Relaxed point defects in SnSbRb (P63mc)

Each is one defect in a periodic cell, named by the atoms that it adds and removes. Nearby atoms may have rearranged, and its site needn't be the most stable one. Unless it was free, the lattice is the bulk crystal's, which may come from another functional.

One Sb vacancy (Rb18Sb17Sn18, charge -3), loosely relaxed in r2SCAN+rVV10:
53
Lattice="13.259 0 0 6.6295 11.4826 0 0 0 13.5387" pbc="T T T"
Sn 4.342 0.004 0.04
Sn 8.91 7.635 -0.001
Sn 8.765 0.058 0.094
Sn 6.578 3.804 0.057
Sn 12.641 2.972 0.872
Sb 11.066 5.938 1.037
Sb 4.255 2.62 1.335
Sb 15.472 6.368 1.311
Sb 6.625 6.424 1.358
Sb 8.742 10.204 1.364
Sb 13.19 10.151 1.382
Sb 17.688 10.259 1.365
Sb 8.742 2.582 1.469
Rb 1.825 1.441 3.583
Rb 10.973 8.695 3.707
Rb 6.474 1.27 3.848
Rb 13.258 5.135 3.841
Rb 10.997 1.339 3.868
Rb 4.45 5.113 3.922
Rb 8.868 5.121 3.882
Rb 15.457 8.963 3.89
Rb 6.621 8.965 3.972
Sn 8.796 0.056 6.708
Sn 13.24 0.062 6.715
Sn 2.208 3.816 6.685
Sn 6.653 3.831 6.748
Sn 11.038 3.877 6.729
Sn 13.212 7.714 6.694
Sn 17.636 7.682 6.722
Sn 11.064 11.476 6.688
Sn 8.835 7.65 6.773
Sb 2.23 1.275 8.119
Sb 11.004 1.319 8.144
Sb 4.406 5.119 8.121
Sb 13.272 5.147 8.103
Sb 6.592 8.976 8.13
Sb 15.422 8.98 8.13
Sb 6.629 1.306 8.201
Sb 8.833 5.098 8.217
Sb 11.024 8.955 8.186
Rb 13.298 2.54 10.655
Rb 4.409 2.594 10.849
Rb 11.092 6.326 10.825
Rb 6.603 6.403 10.821
Rb 15.473 6.421 10.788
Rb 8.754 10.215 10.848
Rb 17.636 10.271 10.831
Rb 13.243 10.252 10.871
Rb 9.176 2.75 11.191
Sn 15.265 3.836 13.424
Sn 13.205 0.208 13.532
Sn 13.191 7.599 13.519
Sn 17.669 7.715 13.519

One Sb vacancy (Rb18Sb17Sn18, charge -1, atomic moments summing to 0.9 μB), loosely relaxed in r2SCAN+rVV10:
53
Lattice="13.259 0 0 6.6295 11.4826 0 0 0 13.5387" pbc="T T T"
Sn 15.301 3.691 0.045
Sn 15.455 11.473 0.027
Sn 13.21 0.589 0.343
Sn 11.497 3.483 0.358
Sb 4.394 2.559 1.35
Sb 10.999 6.293 1.276
Sb 15.455 6.323 1.329
Sb 8.758 10.218 1.296
Sb 8.874 2.546 1.395
Sb 6.605 6.379 1.354
Sb 13.245 10.18 1.403
Sb 17.7 10.252 1.384
Rb 2.141 1.281 3.835
Rb 13.221 5.039 3.831
Rb 6.625 1.289 3.909
Rb 11.08 1.294 3.919
Rb 11.011 8.894 3.876
Rb 15.505 8.889 3.891
Rb 4.418 5.102 3.963
Rb 8.835 5.121 3.952
Rb 6.648 8.931 3.95
Sn 0.013 0.013 6.714
Sn 6.641 3.825 6.73
Sn 11.059 3.844 6.721
Sn 15.438 3.823 6.701
Sn 4.429 7.667 6.734
Sn 8.856 7.665 6.748
Sn 13.271 7.691 6.714
Sn 11.075 11.474 6.712
Sn 15.465 11.467 6.711
Sb 2.233 1.268 8.115
Sb 11.039 1.274 8.113
Sb 4.396 5.089 8.115
Sb 13.256 5.143 8.125
Sb 6.635 8.954 8.145
Sb 6.646 1.281 8.151
Sb 8.847 5.101 8.151
Sb 11.053 8.937 8.17
Sb 15.486 8.935 8.164
Rb 13.262 2.562 10.631
Rb 6.581 6.364 10.725
Rb 4.396 2.548 10.808
Rb 15.464 6.334 10.818
Rb 13.275 10.203 10.802
Rb 8.945 2.58 10.877
Rb 11.042 6.28 10.86
Rb 8.752 10.278 10.863
Rb 17.762 10.297 10.877
Sn 6.652 3.821 13.506
Sn 13.226 7.639 13.524
Sn 8.796 7.654 13.467
Sn 17.67 7.691 13.507
Sn 11.041 11.452 13.536

One Sb vacancy (Rb18Sb17Sn18, charge -2, atomic moments summing to 0.5 μB), loosely relaxed in r2SCAN+rVV10:
53
Lattice="13.259 0 0 6.6295 11.4826 0 0 0 13.5387" pbc="T T T"
Sn 4.34 0.02 0.007
Sn 13.189 0.185 0.035
Sn 6.605 3.807 0.002
Sn 8.937 7.628 0.005
Sn 15.354 11.454 0.011
Sb 11.126 5.892 1.02
Sn 12.961 2.877 1.25
Sb 8.846 2.532 1.271
Sb 4.287 2.623 1.327
Sb 15.478 6.432 1.331
Sb 6.656 6.398 1.353
Sb 13.149 10.134 1.371
Sb 8.747 10.237 1.361
Sb 17.64 10.26 1.369
Rb 10.939 8.637 3.678
Rb 6.543 1.277 3.811
Rb 2.042 1.353 3.821
Rb 8.878 5.042 3.834
Rb 11.004 1.34 3.894
Rb 4.432 5.133 3.915
Rb 13.284 5.234 3.948
Rb 6.59 8.958 3.95
Rb 15.427 9.006 3.925
Sn 4.389 0.009 6.693
Sn 13.221 0.049 6.733
Sn 8.8 0.089 6.722
Sn 6.629 3.836 6.717
Sn 11.043 3.884 6.737
Sn 15.459 3.85 6.72
Sn 8.814 7.649 6.731
Sn 17.627 7.693 6.711
Sn 13.19 7.754 6.734
Sb 2.187 1.301 8.142
Sb 4.415 5.139 8.124
Sb 13.258 5.173 8.13
Sb 6.587 8.957 8.123
Sb 15.428 9.009 8.129
Sb 6.584 1.309 8.169
Sb 11.014 1.334 8.161
Sb 8.815 5.105 8.173
Sb 10.972 8.973 8.176
Rb 4.371 2.604 10.816
Rb 13.211 2.615 10.769
Rb 6.625 6.413 10.816
Rb 11.036 6.365 10.788
Rb 15.492 6.466 10.763
Rb 8.718 10.229 10.848
Rb 13.188 10.209 10.815
Rb 17.654 10.251 10.812
Rb 8.892 2.596 10.939
Sn 15.331 3.904 13.452
Sn 13.199 7.592 13.488
Sn 17.704 7.713 13.522

One Sn vacancy (Rb18Sb18Sn17, charge -2), loosely relaxed in r2SCAN+rVV10:
53
Lattice="13.259 0 0 6.6295 11.4826 0 0 0 13.5387" pbc="T T T"
Sn 11.128 3.805 0.027
Sn 6.663 3.874 0.016
Sn 8.877 7.732 0.019
Sn 15.451 11.451 0.049
Sn 13.246 7.637 0.071
Sn 17.647 7.684 0.061
Sb 13.3 2.136 1.047
Sb 8.505 10.465 0.988
Sb 17.692 10.242 1.343
Sb 4.451 2.562 1.367
Sb 8.863 2.566 1.392
Sb 15.467 6.302 1.406
Sb 6.658 6.429 1.402
Sb 11.034 6.359 1.441
Sb 13.193 10.231 1.406
Rb 10.803 9.049 3.732
Rb 13.253 4.835 3.751
Rb 2.226 1.278 3.864
Rb 11.098 1.252 3.885
Rb 15.448 8.91 3.871
Rb 6.637 9.031 3.865
Rb 6.67 1.271 3.974
Rb 4.451 5.132 3.968
Rb 8.846 5.111 4.001
Sn 15.464 3.848 6.741
Sn 13.262 7.645 6.693
Sn 17.695 7.703 6.749
Sn 11.052 11.474 6.737
Sn 0.025 0.034 6.765
Sn 6.627 3.828 6.759
Sn 11.078 3.81 6.768
Sn 8.832 7.698 6.754
Sn 15.507 11.47 6.761
Sb 8.844 5.12 8.15
Sb 2.237 1.3 8.175
Sb 6.64 1.266 8.159
Sb 11.065 1.267 8.209
Sb 4.415 5.136 8.157
Sb 13.265 5.116 8.178
Sb 11.068 8.927 8.158
Sb 15.468 8.925 8.181
Sb 6.63 8.97 8.195
Rb 13.276 2.501 10.834
Rb 4.465 2.586 10.809
Rb 8.842 2.563 10.839
Rb 6.636 6.405 10.839
Rb 11.035 6.364 10.845
Rb 8.851 10.22 10.789
Rb 13.261 10.199 10.839
Rb 15.474 6.368 10.858
Rb 17.775 10.267 10.987
Sn 4.368 0.004 13.503
Sn 2.178 3.761 13.528

One Sn vacancy (Rb18Sb18Sn17, charge -1, atomic moments summing to 0.5 μB), relaxed in r2SCAN+rVV10:
53
Lattice="13.259 0 0 6.6295 11.4826 0 0 0 13.5387" pbc="T T T"
Sn 6.643 3.855 0
Sn 11.115 3.855 0.018
Sn 4.434 7.639 0.001
Sn 8.905 7.7 0.016
Sn 13.264 7.652 0.009
Sb 13.253 2.24 1.131
Sb 8.579 10.374 1.101
Sb 4.422 2.553 1.365
Sb 8.859 2.592 1.395
Sb 15.468 6.339 1.38
Sb 6.67 6.405 1.4
Sb 11.083 6.395 1.446
Sb 13.229 10.225 1.375
Sb 17.582 10.165 1.376
Rb 13.267 4.888 3.822
Rb 10.869 9.041 3.812
Rb 2.217 1.28 3.914
Rb 11.087 1.275 3.924
Rb 6.655 8.998 3.91
Rb 6.653 1.285 3.967
Rb 4.445 5.119 3.968
Rb 8.876 5.128 4
Rb 15.387 8.875 3.986
Sn 4.434 0 6.745
Sn 6.642 3.833 6.74
Sn 13.236 7.63 6.737
Sn 0.021 0.025 6.764
Sn 11.078 3.811 6.766
Sn 15.477 3.85 6.751
Sn 8.836 7.694 6.755
Sn 17.697 7.693 6.751
Sn 15.499 11.476 6.757
Sb 8.851 5.119 8.139
Sb 2.232 1.294 8.169
Sb 6.648 1.282 8.153
Sb 11.062 1.267 8.197
Sb 4.437 5.129 8.151
Sb 13.267 5.093 8.189
Sb 11.05 8.94 8.17
Sb 15.462 8.923 8.166
Sb 6.631 8.962 8.188
Rb 13.26 2.493 10.833
Rb 4.452 2.578 10.779
Rb 8.855 2.597 10.802
Rb 6.671 6.391 10.805
Rb 11.041 6.37 10.809
Rb 15.481 6.357 10.804
Rb 8.819 10.22 10.808
Rb 13.254 10.215 10.789
Rb 17.715 10.226 10.87
Sn 4.364 0.003 13.494
Sn 8.824 0.036 13.533
Sn 15.425 3.765 13.516

One interstitial Sb atom (Rb18Sb19Sn18, charge +1), loosely relaxed in r2SCAN+rVV10:
55
Lattice="13.259 0 0 6.6295 11.4826 0 0 0 13.5387" pbc="T T T"
Sn 13.082 7.727 0.014
Sn 6.738 3.638 0.067
Sn 10.858 3.734 0.054
Sn 15.443 11.416 0.056
Sb 6.604 6.299 1.367
Sb 10.938 6.334 1.411
Sb 8.793 10.176 1.391
Sb 13.056 2.439 1.462
Sb 4.467 2.5 1.497
Sb 15.391 6.493 1.475
Sb 17.675 10.203 1.495
Sb 13.182 10.253 1.467
Sb 8.824 2.416 1.569
Rb 2.172 1.195 4.029
Rb 13.182 5.049 4.033
Rb 8.77 5.055 4.036
Rb 6.644 8.829 4.005
Rb 10.983 8.867 4.016
Rb 6.579 1.243 4.131
Rb 4.392 5.071 4.056
Rb 15.415 8.999 4.09
Rb 11.034 1.224 4.156
Sn 15.421 3.751 6.748
Sn 6.598 3.801 6.788
Sn 10.997 3.815 6.785
Sn 8.814 7.587 6.808
Sn 13.228 7.606 6.76
Sn 17.647 7.611 6.765
Sn 6.615 11.364 6.787
Sn 11.02 11.376 6.783
Sn 15.446 11.481 6.774
Sb 11.04 1.238 8.149
Sb 15.431 8.931 8.131
Sb 2.18 1.192 8.155
Sb 6.594 1.223 8.153
Sb 4.354 5.049 8.155
Sb 8.795 5.05 8.226
Sb 13.229 5.052 8.161
Sb 6.588 8.833 8.216
Sb 11.033 8.841 8.21
Rb 4.415 2.397 10.632
Rb 15.402 6.479 10.614
Rb 8.816 2.424 10.73
Rb 13.215 2.42 10.676
Rb 17.624 10.193 10.712
Rb 6.523 6.206 10.822
Rb 11.05 6.245 10.816
Rb 8.811 10.103 10.757
Rb 13.234 10.189 10.758
Sn 3.679 4.577 13.266
Sb 14.021 4.553 13.373
Sn 4.357 0.001 13.527
Sn 8.776 7.62 13.511
Sn 4.454 7.709 13.5
Sn 19.846 11.412 13.507

One interstitial Sb atom (Rb18Sb19Sn18, charge +3), relaxed in r2SCAN+rVV10:
55
Lattice="13.259 0 0 6.6295 11.4826 0 0 0 13.5387" pbc="T T T"
Sn 11.355 11.186 0.148
Sn 15.385 4.13 0.191
Sn 19.581 11.293 0.15
Sb 4.411 2.489 1.429
Sb 8.788 2.574 1.398
Sb 13.137 2.558 1.414
Sb 6.62 6.343 1.409
Sb 11.073 6.428 1.406
Sb 8.824 10.126 1.415
Sb 15.505 6.681 1.453
Sb 13.627 10.119 1.513
Sb 17.376 10.081 1.539
Rb 4.397 5.104 4.035
Rb 8.881 5.133 4.039
Rb 13.291 5.149 4.03
Rb 6.578 8.918 4.039
Rb 11.146 8.982 4.039
Rb 2.155 1.266 4.051
Rb 6.657 1.268 4.091
Rb 10.97 1.256 4.072
Rb 15.476 8.872 4.374
Sn 6.639 3.867 6.738
Sn 8.876 7.714 6.706
Sn 4.406 0.034 6.771
Sn 8.833 0.009 6.82
Sn 2.211 3.828 6.775
Sn 11.091 3.833 6.763
Sn 4.477 7.61 6.794
Sn 13.23 7.625 6.818
Sn 19.872 11.479 6.764
Sb 6.616 1.322 8.137
Sb 8.864 5.154 8.083
Sb 6.669 8.922 8.142
Sb 2.18 1.276 8.168
Sb 11.049 1.289 8.155
Sb 4.424 5.073 8.171
Sb 13.276 5.081 8.195
Sb 15.489 8.893 8.151
Sb 11.043 8.968 8.16
Rb 8.829 2.615 10.628
Rb 6.648 6.345 10.648
Rb 13.327 10.22 10.608
Rb 17.668 10.174 10.615
Rb 4.439 2.528 10.679
Rb 13.187 2.56 10.728
Rb 11.051 6.391 10.665
Rb 15.498 6.399 10.709
Rb 8.829 10.123 10.695
Sb 2.24 1.242 13.269
Sn 8.885 0.092 13.416
Sn 13.234 7.698 13.442
Sn 6.61 3.821 13.456
Sn 10.95 3.893 13.476
Sn 8.825 7.557 13.468
Sn 4.507 7.68 13.46

One interstitial Sb atom (Rb18Sb19Sn18, charge -1), loosely relaxed in r2SCAN+rVV10:
55
Lattice="13.259 0 0 6.6295 11.4826 0 0 0 13.5387" pbc="T T T"
Sn 13.311 7.673 0.011
Sb 4.635 2.552 1.225
Sb 13.326 2.683 1.285
Sb 6.703 6.32 1.3
Sb 8.822 10.237 1.313
Sb 17.707 10.292 1.321
Sb 15.547 6.442 1.438
Sb 11.064 6.486 1.428
Sb 13.324 10.211 1.449
Sb 9.049 2.59 1.468
Rb 2.469 1.649 3.571
Rb 6.586 8.831 3.752
Rb 4.519 5.036 3.948
Rb 6.813 1.352 3.987
Rb 13.258 5.207 4.01
Rb 11.421 1.316 4.078
Rb 8.853 5.221 4.125
Rb 15.664 9.045 4.141
Rb 10.939 9.169 4.062
Sb 8.001 11.128 5.963
Sn 4.582 0.219 6.742
Sn 2.188 3.78 6.68
Sn 13.21 7.739 6.708
Sn 8.671 8.029 6.707
Sn 18.607 10.5 6.688
Sn 8.849 0.113 6.849
Sn 11.02 3.845 6.764
Sn 6.623 3.825 6.86
Sn 4.357 7.348 6.871
Sb 2.255 1.271 8.057
Sb 8.834 5.205 8.118
Sb 13.262 5.157 8.078
Sb 15.441 8.932 8.127
Sb 11.024 9.099 8.073
Sb 11.114 1.291 8.214
Sb 6.712 1.327 8.326
Sb 4.294 4.852 8.291
Sb 6.441 8.528 8.467
Rb 11.068 6.49 10.615
Rb 9.008 2.633 10.703
Rb 13.347 2.68 10.714
Rb 15.482 6.443 10.724
Rb 8.749 10.179 10.675
Rb 13.281 10.166 10.73
Rb 17.608 10.249 10.778
Rb 4.46 2.393 10.852
Rb 6.589 6.073 10.859
Sn 13.276 0.104 13.439
Sn 8.83 0.084 13.521
Sn 6.893 3.748 13.468
Sn 2.35 3.93 13.493
Sn 11.104 3.976 13.479
Sn 4.473 7.689 13.504
Sn 8.881 7.669 13.451
Sn 11.117 11.388 13.498

One interstitial Sb atom (Rb18Sb19Sn18, charge -3), relaxed in r2SCAN+rVV10:
55
Lattice="13.259 0 0 6.6295 11.4826 0 0 0 13.5387" pbc="T T T"
Sn 4.434 7.657 0.004
Sn 6.623 11.451 0.017
Sb 8.872 2.589 1.291
Sb 13.217 2.598 1.305
Sb 6.693 6.331 1.295
Sb 11.054 6.389 1.347
Sb 15.429 6.382 1.305
Sb 8.86 10.142 1.337
Sb 13.24 10.158 1.305
Sb 4.45 2.408 1.435
Sb 17.678 10.197 1.468
Rb 1.626 0.953 3.912
Rb 7.134 1.018 3.918
Rb 4.431 5.828 3.876
Rb 8.826 5.069 4.013
Rb 13.327 5.071 4.004
Rb 11.064 8.954 4.04
Rb 11.038 1.346 4.072
Rb 6.686 8.875 4.063
Rb 15.389 8.903 4.072
Sb 4.346 2.646 4.53
Sn 4.47 0.127 6.467
Sn 2.346 3.885 6.537
Sn 6.535 3.852 6.544
Sn 8.891 7.599 6.84
Sn 11.066 3.91 6.872
Sn 13.205 7.577 6.864
Sn 17.673 7.708 6.88
Sn 19.85 11.449 6.863
Sn 15.52 11.455 6.87
Sb 2.259 1.319 8.02
Sb 6.609 1.343 8.061
Sb 11.063 1.31 8.25
Sb 4.454 5.1 8.161
Sb 6.658 8.903 8.242
Sb 11.029 8.995 8.169
Sb 8.822 5.086 8.255
Sb 13.277 5.063 8.298
Sb 15.425 8.906 8.253
Rb 4.403 2.509 10.681
Rb 8.814 2.539 10.743
Rb 11.035 6.459 10.678
Rb 8.826 10.25 10.68
Rb 13.229 10.238 10.693
Rb 13.315 2.515 10.767
Rb 15.486 6.327 10.794
Rb 6.649 6.351 10.788
Rb 17.683 10.186 10.768
Sn 6.616 3.778 13.437
Sn 11.044 3.875 13.393
Sn 13.223 7.649 13.412
Sn 8.884 7.663 13.414
Sn 11.016 11.32 13.354
Sn 2.25 3.763 13.496
Sn 15.49 11.447 13.532

One interstitial Sb atom (Rb18Sb19Sn18, charge +2, atomic moments summing to 0.5 μB), relaxed in r2SCAN+rVV10:
55
Lattice="13.259 0 0 6.6295 11.4826 0 0 0 13.5387" pbc="T T T"
Sn 10.881 3.948 0.003
Sn 11.479 10.927 0.072
Sn 12.971 0.093 0.161
Sn 15.252 4.014 0.183
Sb 4.376 2.442 1.343
Sb 8.868 10.137 1.323
Sb 8.717 2.597 1.402
Sb 6.574 6.34 1.382
Sb 10.999 6.509 1.419
Sb 15.465 6.593 1.448
Sb 13.006 2.682 1.523
Sb 17.481 10.134 1.507
Sb 13.701 10.108 1.687
Rb 2.111 1.274 3.981
Rb 4.388 5.05 3.99
Rb 8.859 5.142 4.025
Rb 6.637 8.93 3.993
Rb 6.618 1.289 4.093
Rb 10.909 1.263 4.076
Rb 13.237 5.205 4.06
Rb 11.153 9.025 4.06
Rb 15.593 8.816 4.356
Sn 13.238 0.006 6.746
Sn 6.648 3.873 6.744
Sn 8.888 7.701 6.718
Sn 4.383 0.061 6.763
Sn 11.068 3.83 6.775
Sn 15.457 3.812 6.753
Sn 4.535 7.582 6.776
Sn 13.281 7.631 6.809
Sn 15.477 11.463 6.807
Sb 6.634 1.312 8.123
Sb 8.858 5.156 8.127
Sb 6.683 8.934 8.143
Sb 15.558 8.865 8.149
Sb 11.076 8.971 8.134
Sb 2.161 1.281 8.178
Sb 11.049 1.28 8.173
Sb 4.413 5.061 8.163
Sb 13.272 5.083 8.189
Rb 4.493 2.534 10.637
Rb 13.395 10.195 10.556
Rb 8.831 2.604 10.674
Rb 6.594 6.359 10.673
Rb 11.072 6.418 10.699
Rb 8.862 10.081 10.667
Rb 17.712 10.195 10.691
Rb 13.179 2.58 10.776
Rb 15.474 6.358 10.766
Sb 2.447 1.122 13.111
Sn 6.559 3.814 13.437
Sn 8.773 7.566 13.439
Sn 8.852 0.071 13.481
Sn 17.689 7.69 13.487
Sn 13.207 7.781 13.516

One interstitial Sb atom (Rb18Sb19Sn18, charge -2, atomic moments summing to 0.5 μB), relaxed in r2SCAN+rVV10:
55
Lattice="13.259 0 0 6.6295 11.4826 0 0 0 13.5387" pbc="T T T"
Sb 8.877 2.58 1.309
Sb 13.209 2.59 1.296
Sb 6.691 6.367 1.296
Sb 11.052 6.373 1.327
Sb 15.415 6.401 1.293
Sb 8.866 10.133 1.322
Sb 13.253 10.15 1.316
Sb 4.437 2.535 1.52
Sb 17.688 10.2 1.462
Rb 1.557 0.894 3.895
Rb 7.156 0.988 3.938
Rb 4.427 5.79 3.902
Rb 8.84 5.085 3.985
Rb 13.317 5.068 3.98
Rb 11.067 8.94 4.011
Rb 11.037 1.336 4.069
Rb 6.687 8.873 4.064
Rb 15.411 8.901 4.067
Sb 4.302 2.557 4.443
Sn 4.468 0.041 6.514
Sn 6.588 3.852 6.535
Sn 2.26 3.895 6.575
Sn 11.064 3.895 6.847
Sn 8.895 7.615 6.833
Sn 13.222 7.598 6.848
Sn 17.68 7.735 6.884
Sn 15.538 11.444 6.872
Sn 19.849 11.442 6.87
Sb 2.268 1.311 8.018
Sb 6.611 1.336 8.039
Sb 4.452 5.09 8.1
Sb 8.82 5.087 8.227
Sb 11.045 8.965 8.203
Sb 11.067 1.317 8.25
Sb 13.276 5.075 8.275
Sb 6.679 8.906 8.26
Sb 15.422 8.91 8.27
Rb 4.414 2.537 10.664
Rb 8.796 2.534 10.742
Rb 11.031 6.398 10.686
Rb 8.869 10.268 10.729
Rb 13.217 10.274 10.729
Rb 13.327 2.508 10.752
Rb 6.624 6.333 10.77
Rb 15.498 6.322 10.77
Rb 17.686 10.197 10.763
Sn 11.036 3.855 13.386
Sn 8.877 7.639 13.401
Sn 13.215 7.648 13.396
Sn 2.234 3.784 13.51
Sn 6.629 3.794 13.474
Sn 17.685 7.675 13.524
Sn 6.624 11.449 13.535
Sn 11.036 11.481 13.488
Sn 15.496 11.45 13.53

One interstitial Rb atom (Rb19Sb18Sn18, charge +1), relaxed in r2SCAN+rVV10:
55
Lattice="13.259 0 0 6.6295 11.4826 0 0 0 13.5387" pbc="T T T"
Sn 6.636 3.825 0.04
Sn 10.971 3.85 0.06
Sn 15.429 4.068 0.095
Sn 8.823 7.572 0.056
Sn 13.269 7.658 0.067
Sn 17.657 7.667 0.066
Sn 11.23 11.322 0.082
Sn 19.71 11.374 0.093
Sn 15.471 11.458 0.06
Sb 4.389 2.524 1.353
Sb 13.231 2.56 1.376
Sb 8.835 10.176 1.374
Sb 8.807 2.53 1.472
Sb 6.596 6.359 1.468
Sb 11.058 6.385 1.477
Sb 15.469 6.488 1.569
Sb 13.35 10.16 1.556
Sb 17.601 10.166 1.553
Rb 2.191 1.26 3.976
Rb 6.568 1.31 4.038
Rb 11.087 1.32 4.041
Rb 4.419 5.024 4.031
Rb 8.842 5.102 4.034
Rb 13.268 5.061 4.047
Rb 6.684 8.939 4.035
Rb 11.025 8.96 4.045
Rb 15.486 8.955 4.149
Sn 8.853 0.015 6.71
Sn 4.442 7.658 6.706
Sn 13.294 7.676 6.71
Sn 0.05 0.029 6.825
Sn 4.367 0.037 6.831
Sn 2.215 3.765 6.831
Sn 6.656 3.848 6.799
Sn 11.039 3.862 6.8
Sn 8.865 7.632 6.798
Sb 6.666 1.252 8.139
Sb 11.026 1.269 8.146
Sb 4.414 5.155 8.141
Sb 13.272 5.168 8.147
Sb 6.612 8.914 8.144
Sb 11.11 8.912 8.148
Sb 15.498 8.946 8.116
Sb 8.842 5.11 8.25
Sb 2.203 1.276 8.357
Rb 4.807 2.776 10.626
Rb 12.859 2.799 10.664
Rb 15.473 6.438 10.744
Rb 8.852 9.736 10.66
Rb 13.319 10.172 10.738
Rb 17.662 10.188 10.745
Rb 8.828 2.504 10.811
Rb 6.585 6.388 10.819
Rb 11.081 6.394 10.819
Rb 2.219 1.286 11.972

One interstitial Sn atom (Rb18Sb18Sn19, charge +2), relaxed in r2SCAN+rVV10:
55
Lattice="13.259 0 0 6.6295 11.4826 0 0 0 13.5387" pbc="T T T"
Sb 8.842 2.542 1.314
Sb 13.263 2.52 1.327
Sb 4.423 2.562 1.349
Sb 6.636 6.379 1.326
Sb 11.071 6.374 1.303
Sb 15.479 6.351 1.337
Sb 8.82 10.219 1.318
Sb 13.23 10.224 1.324
Sb 17.63 10.173 1.293
Rb 2.177 1.243 3.847
Rb 6.736 1.239 3.842
Rb 8.898 5.116 3.822
Rb 13.232 5.085 3.841
Rb 11.023 8.891 3.828
Rb 6.604 8.952 3.847
Rb 11.057 1.231 3.852
Rb 4.445 5.213 3.868
Rb 15.42 8.909 3.868
Sn 4.458 2.545 6.284
Sn 8.783 7.665 6.646
Sn 0.016 0.012 6.65
Sn 11.048 3.771 6.65
Sn 13.219 7.629 6.676
Sn 17.661 7.75 6.655
Sn 15.512 11.449 6.657
Sn 6.93 4.01 6.825
Sn 15.249 4.038 6.813
Sn 11.111 11.15 6.83
Sb 2.25 1.293 8.109
Sb 6.681 1.283 8.123
Sb 11.065 1.253 8.106
Sb 4.462 5.181 8.101
Sb 15.409 8.917 8.114
Sb 6.622 8.967 8.107
Sb 9.106 5.246 8.235
Sb 13.042 5.153 8.227
Sb 10.98 8.683 8.234
Rb 13.259 2.515 10.744
Rb 8.876 2.576 10.746
Rb 6.689 6.402 10.747
Rb 15.441 6.354 10.734
Rb 13.201 10.191 10.743
Rb 17.623 10.171 10.732
Rb 4.445 2.591 10.756
Rb 8.814 10.213 10.757
Rb 11.103 6.389 11.023
Sn 15.429 11.481 13.448
Sn 4.393 0.023 13.464
Sn 2.208 3.803 13.471
Sn 6.628 3.826 13.468
Sn 11.062 3.789 13.481
Sn 4.415 7.609 13.454
Sn 8.832 7.667 13.488
Sn 13.306 7.673 13.495
Sn 19.847 11.455 13.462

One interstitial Sn atom (Rb18Sb18Sn19, charge +1, atomic moments summing to 0.5 μB), loosely relaxed in r2SCAN+rVV10:
55
Lattice="13.259 0 0 6.6295 11.4826 0 0 0 13.5387" pbc="T T T"
Sb 8.842 2.518 1.325
Sb 13.267 2.515 1.331
Sb 4.441 2.57 1.347
Sb 6.621 6.39 1.33
Sb 11.051 6.358 1.299
Sb 15.473 6.357 1.337
Sb 8.815 10.221 1.325
Sb 13.233 10.215 1.33
Sb 17.636 10.171 1.303
Rb 2.174 1.236 3.846
Rb 8.868 5.101 3.833
Rb 11.017 8.876 3.835
Rb 6.729 1.231 3.894
Rb 11.066 1.233 3.882
Rb 13.217 5.09 3.859
Rb 4.438 5.219 3.908
Rb 15.414 8.904 3.907
Rb 6.615 8.95 3.891
Sn 4.382 2.494 6.211
Sn 0.073 0.043 6.653
Sn 11.025 3.793 6.659
Sn 8.815 7.628 6.688
Sn 13.201 7.635 6.699
Sn 17.674 7.763 6.7
Sn 15.527 11.455 6.679
Sn 6.858 4.045 6.794
Sn 15.291 4.192 6.799
Sn 11.232 11.088 6.79
Sb 2.318 1.334 8.075
Sb 6.674 1.288 8.082
Sb 11.103 1.262 8.096
Sb 4.452 5.208 8.117
Sb 15.401 8.925 8.12
Sb 6.66 8.996 8.101
Sb 9.056 5.192 8.25
Sb 12.988 5.163 8.25
Sb 10.977 8.624 8.305
Rb 8.878 2.542 10.705
Rb 13.291 2.52 10.707
Rb 4.466 2.595 10.73
Rb 15.41 6.344 10.701
Rb 6.679 6.414 10.71
Rb 8.84 10.243 10.715
Rb 13.18 10.19 10.703
Rb 17.635 10.17 10.699
Rb 11.053 6.347 11.049
Sn 4.405 7.615 13.443
Sn 15.431 11.463 13.443
Sn 4.397 0.023 13.47
Sn 2.214 3.804 13.471
Sn 6.65 3.834 13.466
Sn 11.058 3.759 13.48
Sn 8.813 7.677 13.484
Sn 13.29 7.665 13.488
Sn 19.848 11.454 13.454

Sb in place of one Rb atom (Rb17Sb19Sn18, charge +2), relaxed in r2SCAN+rVV10:
54
Lattice="13.259 0 0 6.6295 11.4826 0 0 0 13.5387" pbc="T T T"
Sb 8.879 2.506 1.16
Sb 11.037 6.315 1.164
Sb 4.38 2.555 1.28
Sb 15.411 6.353 1.339
Sb 8.795 10.242 1.299
Sb 6.609 6.365 1.375
Sb 13.221 10.193 1.408
Sb 17.599 10.191 1.354
Sb 13.313 2.484 1.561
Rb 6.715 1.343 3.898
Rb 8.866 5.066 3.919
Rb 11.018 8.826 3.898
Rb 11.018 1.225 4.028
Rb 4.384 5.106 3.981
Rb 13.241 5.118 4.014
Rb 6.618 8.959 3.953
Rb 2.324 1.24 4.053
Rb 15.406 8.905 4.084
Sn 11.249 11.396 6.628
Sn 6.66 3.835 6.713
Sn 8.856 7.641 6.694
Sn 4.447 7.663 6.721
Sn 0.055 0.019 6.793
Sn 2.198 3.809 6.828
Sn 11.04 3.814 6.818
Sn 8.966 0.087 7.026
Sn 13.232 7.466 7.043
Sb 2.394 1.168 8.027
Sb 4.442 5.11 8.12
Sb 6.664 8.917 8.119
Sb 6.637 1.323 8.172
Sb 8.822 5.129 8.154
Sb 10.999 8.949 8.157
Sb 15.495 8.89 8.169
Sb 11.282 1.393 8.384
Sb 13.235 4.799 8.421
Rb 4.248 2.57 10.732
Rb 8.811 2.563 10.745
Rb 6.588 6.395 10.714
Rb 13.211 10.205 10.673
Rb 17.708 10.174 10.739
Rb 15.464 6.315 10.759
Rb 10.987 6.41 10.753
Rb 8.697 10.368 10.76
Sb 12.808 2.804 10.954
Sn 6.582 3.86 13.437
Sn 13.267 7.702 13.45
Sn 15.396 11.366 13.438
Sn 13.146 0.105 13.502
Sn 11.26 3.661 13.528
Sn 15.307 3.775 13.482
Sn 17.647 7.619 13.506
Sn 8.753 7.676 13.454
Sn 11.056 11.456 13.478
